Relaxed crystal structures

SrTaN2 (R-3m), relaxed in PBEsol:
{"group": "R-3m", "cell": {"a": 3.197, "c": 17.485}, "sites": [["Sr", "3a", 0, 0, 0], ["Ta", "3b", 0, 0, 0.5], ["N", "6c", 0, 0, 0.232]]}

BaTaN2 (P4/nmm), relaxed in PBEsol:
{"group": "P4/nmm", "origin": 2, "cell": {"a": 4.051, "c": 8.148}, "sites": [["Ba", "2c", 0.25, 0.25, 0.8506], ["Ta", "2c", 0.25, 0.25, 0.4233], ["N", "2b", 0.75, 0.25, 0.5], ["N", "2c", 0.25, 0.25, 0.1948]]}

TaReN2 (P-6m2), relaxed in PBEsol:
{"group": "P-6m2", "cell": {"a": 2.878, "c": 5.724}, "sites": [["Re", "1a", 0, 0, 0], ["Ta", "1b", 0, 0, 0.5], ["N", "2h", "1/3", "2/3", 0.254]]}
